Relaxed surfaces of Y4Ga2O9 (P21/c)

Miller indices refer to the conventional cell with roughly a = 7.5 Å, b = 10.7 Å, c = 11.4 Å, beta = 108.2°. A slab's termination, or an adsorbate's site, needn't be the most stable one. Unless it was free, the lattice is the bulk crystal's, which may come from another functional.

A (22-1) slab (32 Ga, 144 O and 64 Y atoms), relaxed in r2SCAN:
240
Lattice="12.9054 0 0 -0.211 21.5313 0 0 0 26.4796" pbc="T T F"
O 5.908 2.697 7.673
O 6.043 9.632 7.747
O 0.479 10.6 7.789
O 12.421 17.415 7.807
O 6.174 6.034 7.877
O 12.204 13.81 7.862
O 5.635 13.363 7.993
O 2.623 4.368 8.088
O 2.978 8.457 8.081
O 8.956 11.892 8.12
O 9.22 18.389 8.139
O 12.2 21.099 8.148
O 9.308 1.185 8.23
O 12.223 2.705 8.161
O 9.25 7.842 8.17
O 2.688 15.247 8.247
O 2.615 19.431 8.191
O 5.868 16.537 8.254
Ga 6.47 4.322 8.372
Ga 0.049 12.208 8.427
Ga 6.473 14.883 8.397
Ga 0.173 1.166 8.478
O 11.297 5.268 8.55
Y 10.094 3.205 8.56
Ga 4.423 9.428 8.617
Y 3.812 2.598 8.676
Y 7.079 7.866 8.717
Y 6.87 11.489 8.711
Y 3.471 13.221 8.678
Y 0.447 15.552 8.734
Ga 10.76 17.488 8.651
Y 7.129 1.171 8.768
Y 0.593 4.57 8.808
Y 3.696 6.276 8.808
Y 9.979 10.045 8.848
Y 10.122 13.673 8.786
Y 3.571 17.228 8.761
Y 0.483 19.174 8.834
Y 9.95 20.631 8.764
O 4.847 0.523 8.919
Ga 10.61 6.919 8.931
Y 0.927 8.834 8.864
Y 7.154 18.338 8.995
Ga 3.93 20.377 9.016
O 5.098 18.956 9.232
O 7.959 3.649 9.324
O 11.658 8.434 9.308
O 7.979 14.553 9.317
O 1.66 1.694 9.35
O 1.443 6.586 9.419
O 11.407 11.818 9.444
O 4.97 4.341 9.497
O 4.414 11.096 9.464
O 1.456 12.808 9.489
O 10.86 15.821 9.467
O 7.774 20.525 9.496
O 7.982 9.765 9.638
O 1.525 17.395 9.728
O 4.962 8.001 9.755
O 11.236 18.914 9.782
O 10.379 3.061 10.688
O 4.023 13.581 10.695
O 10.305 6.622 10.786
O 10.409 21.351 10.793
O 6.903 1.331 10.948
O 4.013 16.78 10.899
O 0.533 20.122 10.941
O 3.665 20.435 10.89
O 0.578 4.343 11.006
O 7.221 7.268 11.032
O 6.999 12.016 11.039
O 0.386 15.116 10.994
O 3.666 2.619 11.062
O 0.704 9.022 11.13
O 10.042 13.514 11.094
O 6.94 17.956 11.107
O 3.691 5.826 11.232
O 10.194 10.335 11.238
Ga 4.579 4.227 11.275
Ga 11.067 11.962 11.263
Ga 10.848 1.461 11.538
Y 7.862 14.062 11.547
Y 1.45 2.269 11.61
Y 4.861 11.65 11.644
Y 1.469 13.249 11.65
Ga 4.379 15.136 11.629
Y 4.877 0.767 11.743
Y 7.961 3.213 11.655
Y 1.606 6.506 11.65
Y 11.238 15.505 11.709
Y 7.965 20.993 11.707
Y 11.36 4.812 11.766
Ga 8.728 6.662 11.801
Y 11.427 8.496 11.761
Y 7.977 9.904 11.781
Y 1.554 16.927 11.838
Y 4.884 18.671 11.789
Ga 2.065 20.357 11.831
Y 5.128 7.6 11.901
Y 11.488 19.535 11.855
O 9.101 15.983 12.137
Ga 1.996 9.692 12.215
O 2.662 11.376 12.194
Ga 8.345 17.63 12.181
O 9.274 19.213 12.327
O 9.233 1.395 12.427
O 5.984 4.025 12.377
O 3.044 8.195 12.372
O 12.395 12.407 12.406
O 12.32 1.853 12.499
O 9.035 5.015 12.542
O 5.843 9.705 12.534
O 5.891 14.727 12.534
O 2.737 15.032 12.485
O 12.282 17.465 12.479
O 2.545 0.468 12.595
O 12.438 6.659 12.555
O 5.921 20.531 12.552
O 2.556 18.816 12.715
O 9.222 8.146 12.778
O 1.714 2.918 13.701
O 8.17 13.779 13.764
O 5.094 1.359 13.946
O 11.403 4.405 13.924
O 1.901 6.049 13.938
O 8.391 10.596 13.884
O 4.804 12.064 13.927
O 4.834 17.868 13.946
O 11.522 9.211 13.981
O 11.349 15.13 14.001
O 7.989 17.563 13.994
O 7.893 2.869 14.108
O 4.952 7.038 14.103
O 1.703 9.669 14.052
O 11.236 20.188 14.074
O 1.452 13.382 14.153
Ga 8.94 1.372 14.265
Ga 2.38 14.964 14.299
O 1.625 16.612 14.342
O 8.063 21.219 14.285
Y 5.808 3.464 14.578
Ga 8.66 12.238 14.649
Y 12.143 13.06 14.624
Y 9.171 15.668 14.641
Y 2.959 1.16 14.698
Y 12.414 2.568 14.718
Ga 2.208 4.402 14.678
Y 12.481 6.252 14.713
Y 6.059 10.297 14.736
Y 5.841 13.924 14.691
Y 9.33 4.557 14.829
Y 2.975 7.851 14.824
Y 2.76 11.602 14.772
Y 12.392 17.09 14.771
Y 9.257 19.346 14.83
Y 5.864 20.945 14.835
Y 9.487 8.795 14.869
Ga 0.088 9.602 14.942
Ga 6.347 17.459 14.851
Y 2.863 18.533 14.933
O 0.742 0.729 15.242
O 7.245 5.238 15.248
Ga 6.357 6.836 15.205
Ga 12.564 20.633 15.216
O 10.232 2.041 15.35
O 3.715 3.795 15.448
O 7.27 8.444 15.418
O 3.785 14.639 15.373
O 0.684 19.081 15.385
O 3.726 20.579 15.441
O 10.358 6.72 15.474
O 4.033 9.732 15.531
O 10.192 12.473 15.538
O 10.339 17.479 15.486
O 7.061 12.16 15.59
O 6.713 15.815 15.581
O 0.631 4.442 15.693
O 0.316 11.244 15.687
O 0.558 8.003 15.791
O 6.702 19.014 15.785
O 5.974 3.062 16.724
O 12.395 13.681 16.697
O 2.954 1.298 16.842
O 9.201 15.2 16.752
O 5.966 6.722 16.983
O 2.951 12.069 16.984
O -0.135 16.774 17.012
O 9.269 19.786 16.991
O 12.224 20.777 17.036
O 6.312 21.499 17.015
O 9.494 4.478 17.06
O 9.276 9.369 17.129
O 12.184 2.63 17.171
O 2.977 7.415 17.155
O 5.628 13.639 17.248
O 2.746 18.042 17.163
Ga 0.327 4.145 17.549
Ga 6.796 12.218 17.464
Y 3.571 14.257 17.485
Y 0.957 1.019 17.631
Y 10.009 2.229 17.615
O 6.089 10.541 17.56
Y 10.242 13.42 17.646
Y 7.241 4.787 17.671
Y 10.344 6.493 17.671
Y 3.808 9.893 17.712
Y 0.775 11.964 17.716
Y 7.154 15.367 17.718
Y 10.279 17.043 17.746
Y 0.603 18.922 17.694
Y 3.857 3.198 17.762
Y 7.124 8.465 17.804
Ga -0.034 15.107 17.828
Y 7.254 19.374 17.802
Y 3.855 21.106 17.768
Ga 6.513 1.635 17.863
O 12.544 5.796 17.93
Y 0.842 7.858 17.919
Ga 10.763 9.898 18.001
Ga 4.466 6.742 18.107
Ga 4.252 17.712 18.083
Ga 10.677 20.386 18.053
O 1.628 9.879 18.249
O 4.858 16.057 18.226
O 8.037 17.347 18.232
O 1.687 3.221 18.309
O 11.619 8.358 18.318
O 11.43 11.496 18.331
O 8.111 13.164 18.289
O 1.505 14.206 18.341
O 7.959 2.606 18.398
O 8.313 6.695 18.391
O 1.77 20.702 18.359
O 5.09 19.232 18.487
O 4.763 5.03 18.602
O 11.427 18.785 18.618
O 10.457 0.463 18.691
O 4.893 1.432 18.732
O 11.21 15.179 18.672
O 5.028 8.367 18.806

A (013) slab (32 Ga, 144 O and 64 Y atoms), relaxed in r2SCAN with the first 92 atoms held:
240
Lattice="7.3795 0 0 3.5053 33.5367 0 0 0 28.8982" pbc="T T F"
Y 4.721 1.223 12.074
O 6.79 27.339 12.106
O 9.932 27.263 12.313
Y 6.478 31.566 12.289
O 2.837 16.267 12.475
O 3.108 5.066 12.551
O 6.654 7.822 12.627
Ga 4.52 17.027 12.594
Y 2.862 20.248 12.602
O 8.406 24.489 12.592
Y 10.115 31.56 12.56
Y 4.78 6.589 12.733
O 2.823 7.812 12.698
Ga 2.718 9.625 12.724
O 4.971 21.644 12.712
O 4.576 24.453 12.655
O 6.678 2.173 12.845
O 6.282 4.983 12.788
Ga 8.536 17.001 12.775
O 8.43 18.814 12.802
Y 6.474 20.037 12.767
O 2.847 2.138 12.908
Y 1.012 6.378 12.898
Ga 6.733 9.599 12.906
O 4.6 18.804 12.873
O 8.145 21.561 12.949
Y 4.644 28.603 12.94
O 8.417 10.359 13.025
Y 8.281 28.597 13.21
O 4.827 32.9 13.187
Y 6.533 25.403 13.426
O 7.969 32.823 13.393
Y 2.765 25.47 13.685
Ga 2.768 3.718 13.767
O 4.677 12.865 13.8
Y 2.891 14.371 13.8
O 10.217 29.639 13.83
Ga 6.783 3.629 13.926
O 8.464 13.008 13.876
O 5.037 15.881 13.906
O 6.43 29.799 13.856
Y 6.528 14.211 14.018
O 1.084 4.394 14.134
O 8.179 15.817 14.117
O 4.861 26.723 14.208
O 8.035 26.645 14.447
O 3.219 10.008 14.451
O 6.393 9.93 14.69
O 3.075 20.836 14.782
O 10.17 32.259 14.764
Y 4.725 22.442 14.88
O 4.824 6.855 15.042
O 6.217 20.772 14.992
O 2.79 23.646 15.022
Ga 4.47 33.025 14.972
O 1.037 7.014 15.068
Y 8.362 22.282 15.099
O 6.577 23.789 15.098
Ga 8.486 32.935 15.131
Y 8.489 11.183 15.213
O 3.284 3.83 15.505
Y 4.721 11.251 15.472
O 6.426 3.753 15.711
Y 2.973 8.056 15.688
O 3.108 15.093 15.949
O 2.837 26.294 15.873
O 4.901 0.979 15.99
Y 6.61 8.05 15.958
O 6.654 17.849 16.025
Ga 4.52 27.054 15.993
Y 10.241 30.275 16
O 1.071 0.943 16.053
Y 4.78 16.616 16.131
O 2.823 17.839 16.097
Ga 2.718 19.653 16.123
O 4.971 31.671 16.11
O 6.678 12.2 16.243
O 6.282 15.01 16.186
Ga 8.536 27.028 16.174
O 8.43 28.841 16.2
Y 6.474 30.064 16.165
Y 1.139 5.094 16.338
O 2.847 12.165 16.306
Y 8.392 16.406 16.296
Ga 6.733 19.627 16.304
O 4.6 28.831 16.272
O 8.145 31.588 16.347
O 8.417 20.386 16.423
Y 4.776 5.088 16.609
O 1.322 9.391 16.586
Y 3.027 1.893 16.825
O 4.464 9.314 16.792
O 2.769 12.212 7.713
O 3.096 0.854 8.019
O 2.64 23.673 8.09
O 6.27 0.837 8.191
Y 4.709 2.386 8.31
O 2.81 3.582 8.325
O 4.615 20.471 8.348
Y 1.037 2.286 8.436
Ga 4.295 12.937 8.379
O 8.344 20.482 8.441
O 6.616 3.61 8.458
Ga 8.698 12.944 8.534
O 6.585 7.526 8.78
O 6.525 17.474 8.799
O 2.827 6.631 8.878
O 8.413 14.599 8.942
Y 4.347 24.754 8.872
O 2.764 17.373 9.011
Y 2.809 21.452 9.048
O 4.577 14.51 9.063
Y 6.466 21.295 9.112
Y 8.385 24.696 9.086
O 10.224 31.341 9.132
Ga 4.675 7.088 9.21
O 5.011 11.554 9.221
O 6.666 28.735 9.226
Y 2.855 10.193 9.343
O 6.388 25.734 9.253
O 9.848 28.648 9.318
O 6.337 31.368 9.321
Ga 6.254 33.209 9.306
Ga 1.035 7.114 9.36
Y 4.615 18.507 9.443
Ga 10.245 33.16 9.415
O 4.489 8.89 9.499
O 8.126 11.556 9.483
Y 4.583 29.953 9.541
Y 8.297 30.2 9.466
Y 6.512 9.733 9.568
Y 8.349 18.535 9.588
O 1.051 0.328 9.701
O 1.203 8.927 9.765
Y 6.522 15.612 9.835
O 4.955 22.989 9.822
O 2.719 25.678 9.877
O 7.775 22.939 10.064
Y 2.869 4.553 10.245
Y 2.777 15.633 10.235
Ga 6.345 27.316 10.288
O 4.681 2.86 10.475
O 1.106 3.017 10.527
Y 6.539 4.207 10.549
O 4.887 5.852 10.515
O 2.855 19.703 10.467
Ga 10.231 27.387 10.53
O 6.458 19.778 10.562
O 0.881 5.842 10.675
O 4.621 27.859 10.697
O 4.848 16.614 10.846
O 8.095 16.591 11.004
O 6.742 33.477 11.076
O 9.85 33.352 11.245
O 2.776 22.322 11.262
O 3.089 10.845 11.395
Y 4.764 12.44 11.547
O 2.797 13.604 11.533
O 6.2 10.712 11.574
Ga 4.46 22.983 11.602
O 4.543 30.47 11.636
Y 8.356 12.275 11.74
O 6.597 13.699 11.707
O 8.344 30.331 11.653
Y 1.122 1.189 11.825
Ga 8.486 22.894 11.757
Y 6.626 1.928 17.073
Ga 2.768 13.76 17.141
O 2.91 6.323 17.246
O 4.657 22.954 17.191
Y 2.897 24.379 17.158
O 6.711 6.184 17.262
Ga 6.794 13.67 17.296
O 5.054 25.941 17.324
O 8.457 23.049 17.365
Y 6.49 24.213 17.351
O 8.165 25.808 17.503
O 8.477 14.331 17.636
O 1.404 3.301 17.653
O 4.512 3.176 17.822
O 3.159 20.062 17.895
O 6.405 20.04 18.052
O 6.633 8.794 18.201
O 10.373 30.812 18.223
O 4.795 16.876 18.336
Y 4.715 32.447 18.35
O 6.642 0.1 18.372
O 3.068 0.257 18.424
Ga 1.023 9.266 18.368
O 8.399 16.95 18.431
O 6.367 30.802 18.383
Ga 4.909 9.337 18.61
Y 8.477 21.02 18.663
Y 8.385 32.101 18.653
O 3.479 13.714 18.834
O 1.155 10.976 19.021
O 6.299 13.664 19.076
Y 4.732 21.041 19.063
O 10.05 27.726 19.133
O 6.697 2.789 19.197
Y 2.905 18.118 19.31
Y 4.742 26.92 19.33
Y 2.956 6.454 19.432
Y 6.671 6.701 19.357
O 3.128 25.097 19.415
O 6.765 27.763 19.399
Ga 1.009 3.494 19.483
Y 6.638 18.147 19.455
Ga 10.219 29.539 19.538
Ga 5 3.444 19.592
O 4.917 5.286 19.577
O 1.406 8.005 19.58
O 4.866 10.919 19.645
Y 8.399 26.46 19.555
O 4.588 7.918 19.672
O 6.243 25.099 19.677
Ga 6.579 29.565 19.688
O 1.03 5.313 19.766
Y 2.868 11.958 19.813
Y 4.788 15.359 19.786
O 6.677 22.144 19.835
Y 8.445 15.201 19.85
O 8.49 19.28 19.887
Y 6.907 11.899 20.026
O 2.84 22.055 19.956
O 8.427 30.023 20.02
O 4.729 19.179 20.099
O 4.668 29.127 20.118
Ga 2.556 23.71 20.364
O 4.638 33.043 20.441
Y 6.711 0.831 20.462
O 2.91 16.171 20.457
Ga 6.959 23.717 20.519
Y 3.04 0.731 20.588
O 6.638 16.183 20.55
O 8.444 33.071 20.573
O 1.479 2.28 20.708
O 8.613 12.98 20.808
O 4.652 2.263 20.879
O 8.485 24.441 21.185

A (011) slab (16 Ga, 72 O and 32 Y atoms), relaxed in r2SCAN with the first 54 atoms held:
120
Lattice="7.3795 0 0 3.5053 15.0986 0 0 0 30.6286" pbc="T T F"
Y 6.61 1.155 12.036
O 4.677 6.426 12.276
O 10.217 13.967 12.305
O 8.464 6.519 12.408
O 6.43 14.097 12.401
O 2.837 10.06 12.624
Y 1.109 4.288 12.781
Y 4.721 4.232 13.042
Y 2.891 7.771 12.954
Y 6.528 7.53 13.077
Ga 4.52 10.685 13.073
O 1.322 2.07 13.2
Ga 8.536 10.58 13.223
O 4.464 1.908 13.349
O 5.037 9.072 13.729
O 8.179 8.919 13.888
O 4.6 12.146 14.122
O 8.43 12.187 14.062
O 2.847 4.672 14.199
O 6.678 4.733 14.159
O 6.665 0.787 14.319
Y 10.241 13.558 14.53
Y 6.474 13.295 14.582
Ga 0.965 1.377 14.849
Ga 4.981 1.226 14.951
O 3.108 7.447 15.198
O 4.971 14.755 15.256
O 6.282 7.267 15.372
O 8.145 14.574 15.43
Ga 2.768 5.697 15.677
Ga 6.783 5.545 15.78
Y 4.78 8.726 16.047
Y 8.392 8.464 16.099
O 8.463 6.135 16.309
O 4.901 2.25 16.43
O 1.071 2.19 16.47
O 6.654 9.875 16.507
O 2.823 9.834 16.566
O 3.075 13.102 16.741
O 6.217 12.95 16.9
O 3.284 5.015 17.279
O 6.426 4.853 17.429
Ga 2.718 11.441 17.406
Y 3.027 2.691 17.586
Ga 6.733 11.336 17.556
Y 4.725 14.491 17.552
Y 8.362 14.251 17.675
Y 6.639 2.634 17.848
O 8.417 11.961 18.004
O 6.664 0.404 18.22
O 4.824 7.924 18.228
O 8.417 8.054 18.323
O 3.071 0.497 18.352
Y 8.518 5.768 18.593
O 3.141 0.234 7.672
O 6.325 0.045 7.814
Ga 6.422 13.756 8.384
Y 1.066 1.239 8.643
Ga 10.225 13.635 8.584
Y 4.789 1.447 8.668
O 6.684 2.604 8.845
O 4.648 13.842 8.778
O 2.847 2.531 9.015
O 3.087 5.813 9.224
O 8.411 9.205 9.194
O 4.655 9.295 9.214
O 6.347 5.776 9.412
O 7.025 12.6 9.525
Ga 2.756 4.191 9.874
O 9.938 12.484 9.865
Ga 6.738 4.108 9.952
Y 4.707 7.152 10.006
Y 6.57 10.097 9.989
Y 8.372 7.029 10.098
Y 2.817 10.04 10.137
O 1.059 4.499 10.499
O 4.825 0.503 10.626
O 1.031 0.664 10.709
O 2.822 8.019 10.84
O 6.58 8.162 10.984
Y 4.647 13.362 11.192
O 4.944 11.247 11.346
Y 8.272 13.176 11.38
O 6.338 3.364 11.648
O 3.239 3.552 11.562
O 7.932 11.049 11.552
Y 2.971 1.334 11.835
Y 4.778 5.588 18.794
O 1.41 3.559 18.981
O 4.51 3.371 19.066
O 3.322 10.973 19.077
Y 2.982 8.846 19.248
O 6.309 10.774 19.283
Y 6.607 8.659 19.437
O 4.674 13.86 19.645
O 8.432 14.002 19.789
O 6.717 6.258 19.92
O 2.923 6.42 20.003
O 6.69 2.424 20.129
Y 8.436 11.982 20.492
Y 10.261 14.992 20.531
Y 4.683 11.924 20.64
Y 6.546 14.87 20.623
Ga 1.01 2.815 20.677
Ga 4.992 2.732 20.755
O 8.695 9.538 20.764
O 4.229 9.421 21.104
O 1.401 1.147 21.216
O 4.662 1.11 21.405
O 6.599 12.727 21.415
O 10.222 12.816 21.435
O 4.901 4.391 21.614
O 1.065 4.319 21.784
O 6.606 8.179 21.851
Y 2.96 5.475 21.961
Y 6.683 5.684 21.986
Ga 8.408 8.387 22.044
Ga 4.831 8.265 22.244
O 8.803 6.877 22.815
O 4.607 6.689 22.956

A (001) slab (8 Ga, 36 O and 16 Y atoms), relaxed in r2SCAN:
60
Lattice="7.3795 0 0 0 10.5874 0 0 0 26.1022" pbc="T T F"
O 4.737 2.617 7.651
O 1.001 2.58 7.926
Y 2.908 1.49 8.04
Y 6.513 1.416 8.172
O 4.712 10.48 8.257
O 0.976 10.532 8.471
O 2.819 8.133 8.934
Ga 4.377 9.01 9.139
O 2.84 5.139 9.348
Y 4.731 4.037 9.418
O 6.607 5.221 9.376
Ga 1.337 9.081 9.363
Y 1.026 3.982 9.647
O 3.199 2.35 9.946
O 6.204 2.371 10.064
O 4.993 8.13 10.549
O 0.841 8.103 10.761
Y 2.89 6.609 10.911
Y 6.542 6.528 11.108
O 1.049 2.539 11.531
Ga 2.7 1.684 11.559
O 4.704 5.249 11.57
O 1.074 5.415 11.631
Ga 6.76 1.737 11.689
O 2.808 10.463 11.764
O 6.654 10.536 11.928
Y 4.778 9.452 12.577
Y 1.01 9.295 12.76
O 3.109 7.943 12.85
O 6.305 7.887 13.023
O 3.196 2.593 13.08
O 6.392 2.649 13.252
Y 1.111 4.002 13.343
Y 4.723 4.158 13.525
O 2.847 5.243 14.174
O 6.693 5.169 14.338
Ga 2.741 7.03 14.414
O 1.048 0.122 14.471
Ga 6.801 6.978 14.544
O 4.797 10.542 14.532
O 1.073 7.833 14.571
Y 2.959 1.235 14.994
Y 6.611 1.315 15.191
O 1.281 2.809 15.341
O 4.508 2.836 15.553
O 3.297 7.665 16.038
O 6.302 7.643 16.157
Y 1.095 9.276 16.455
Ga 0.784 3.787 16.74
Y 4.77 9.33 16.684
O 2.894 10.514 16.727
O 6.661 10.432 16.754
Ga 5.125 3.716 16.963
O 6.682 2.84 17.168
O 1.145 5.239 17.632
O 4.789 5.186 17.845
Y 2.988 6.709 17.93
Y 6.593 6.784 18.063
O 1.121 7.874 18.176
O 4.764 7.911 18.452

A (012) slab (24 Ga, 108 O and 48 Y atoms), relaxed in r2SCAN with the first 82 atoms held:
180
Lattice="7.3795 0 0 3.5053 23.7539 0 0 0 30.1932" pbc="T T F"
Y 2.765 14.178 12.026
Y 8.281 17.341 12.003
O 3.075 9.435 12.448
O 6.217 9.341 12.647
O 4.827 21.603 12.596
O 2.847 0.634 12.716
O 6.678 0.679 12.659
O 4.861 15.343 12.723
O 3.108 3.583 12.782
Y 4.725 11.01 12.775
O 2.837 18.283 12.765
O 6.43 18.438 12.814
O 7.969 21.497 12.789
O 8.035 15.232 12.947
O 6.282 3.467 13.005
Y 8.362 10.821 12.968
O 2.79 12.181 13.088
Y 4.78 5.065 13.18
O 6.577 12.312 13.183
Y 1.012 4.833 13.313
O 2.823 6.281 13.321
O 6.654 6.301 13.251
Ga 2.718 8.072 13.606
Ga 2.768 2.076 13.792
Ga 6.733 8.02 13.781
Ga 6.783 1.964 13.938
O 8.417 8.755 14.008
O 10.17 20.743 14.065
O 1.084 2.692 14.253
O 2.837 14.68 14.309
Ga 4.47 21.471 14.38
Ga 4.52 15.415 14.536
Ga 8.486 21.359 14.525
Ga 8.536 15.364 14.711
O 8.43 17.154 14.997
Y 2.862 18.602 15.004
O 4.677 11.124 15.134
O 4.6 17.134 15.066
Y 6.474 18.37 15.137
O 8.464 11.254 15.23
Y 2.891 12.615 15.349
O 4.971 19.968 15.313
O 3.219 8.203 15.37
O 3.284 1.938 15.528
O 4.824 4.998 15.503
Y 6.528 12.425 15.542
O 8.145 19.852 15.535
O 1.037 5.152 15.552
O 6.393 8.092 15.595
O 8.406 22.801 15.601
O 6.426 1.832 15.721
O 5.037 14.094 15.67
O 4.576 22.757 15.659
O 8.179 14 15.869
Y 2.973 6.094 16.314
Y 8.489 9.257 16.292
Y 1.139 3.069 16.534
Y 6.61 6.05 16.581
Y 4.721 9.287 16.558
Y 6.533 23.586 16.558
Y 4.776 3.025 16.801
Y 10.144 23.616 16.824
O 3.075 18.873 17.246
O 1.322 7.287 17.394
O 6.217 18.779 17.445
O 1.356 1.027 17.52
O 2.847 10.072 17.514
O 6.678 10.117 17.457
O 6.711 3.967 17.563
O 2.924 4.121 17.612
O 4.464 7.181 17.587
O 3.108 13.021 17.58
Y 4.725 20.448 17.573
O 4.53 0.916 17.745
O 6.282 12.905 17.802
Y 8.362 20.259 17.766
O 10.169 21.619 17.886
Y 4.78 14.503 17.978
O 6.654 15.739 18.049
O 6.577 21.749 17.981
Y 8.392 14.271 18.111
O 2.823 15.719 18.119
O 6.596 23.671 7.704
O 9.787 23.653 7.886
O 6.576 17.658 8.109
Y 4.703 1.381 8.175
Y 1.012 1.243 8.276
O 9.793 17.643 8.257
O 2.799 2.567 8.382
O 10.125 20.448 8.411
O 6.606 2.614 8.513
Y 8.226 19.1 8.539
Y 4.508 18.934 8.598
O 6.323 20.443 8.589
Ga 6.242 22.27 8.772
O 2.83 14.344 8.854
Ga 10.226 22.212 8.886
O 3.146 11.619 8.995
O 5.889 14.25 8.993
Ga 6.163 16.112 9.03
Ga 2.836 16.138 9.197
O 2.85 5.421 9.297
Ga 4.291 13.326 9.29
O 4.546 22.91 9.25
O 4.531 16.867 9.51
Ga 4.421 6.081 9.847
O 4.782 7.802 9.785
Ga 9.006 12.152 9.754
Ga 1.388 6.075 10.126
O 8.507 7.803 10.111
Y 3.122 9.489 10.172
O 4.664 1.693 10.412
Y 2.876 3.145 10.426
O 1.095 1.778 10.462
Y 6.581 9.078 10.487
O 8.389 10.507 10.486
O 4.982 10.389 10.553
O 6.732 22.478 10.569
Y 6.544 2.946 10.654
O 8.327 19.299 10.728
O 4.529 19.416 10.718
O 9.869 22.348 10.748
O 5.041 4.75 10.825
O 6.788 16.278 10.762
O 8.394 13.282 10.92
O 0.852 4.626 11.001
O 2.552 16.194 11.034
O 4.501 13.106 11.111
Y 6.465 20.391 11.491
Y 4.614 23.52 11.478
Y 6.489 14.159 11.664
Y 4.63 17.333 11.746
Y 10.113 20.347 11.766
Y 8.227 23.556 11.761
Ga 2.743 17.463 18.337
Ga 6.732 17.427 18.498
Ga 2.761 11.518 18.6
O 8.427 18.148 18.648
Ga 6.816 11.42 18.711
O 6.653 6.47 18.828
O 6.706 0.39 19.062
O 8.475 12.146 19.062
Ga 8.364 7.136 19.242
Ga 1.019 1.098 19.374
Ga 4.946 7.035 19.378
Ga 5.018 1.037 19.532
Y 6.717 4.372 19.725
O 4.919 2.801 19.809
Y 2.977 4.113 19.801
O 1.094 2.788 19.952
O 1.362 5.495 20.031
Y 10.254 22.145 20.062
O 4.676 5.397 20.178
O 3.148 17.766 20.152
O 4.67 20.58 20.158
O 8.463 20.603 20.166
Y 6.556 21.98 20.168
O 3.344 11.355 20.298
O 4.795 14.545 20.26
O 8.408 14.662 20.307
O 6.438 17.765 20.306
O 8.479 8.496 20.398
O 6.353 11.334 20.443
O 4.933 23.365 20.368
O 4.834 8.416 20.508
O 8.229 23.324 20.58
Y 8.502 18.404 20.851
Y 4.74 18.459 21.297
Y 3.003 9.553 21.417
Y 8.442 12.536 21.442
Y 2.943 15.427 21.372
Y 6.611 9.535 21.543
Y 6.594 15.441 21.468
Y 4.777 12.466 21.703
O 8.506 16.785 22.11
O 8.516 10.479 22.224
O 2.885 13.504 22.249
O 6.653 13.508 22.319
O 4.73 16.657 22.276
O 4.775 10.364 22.493
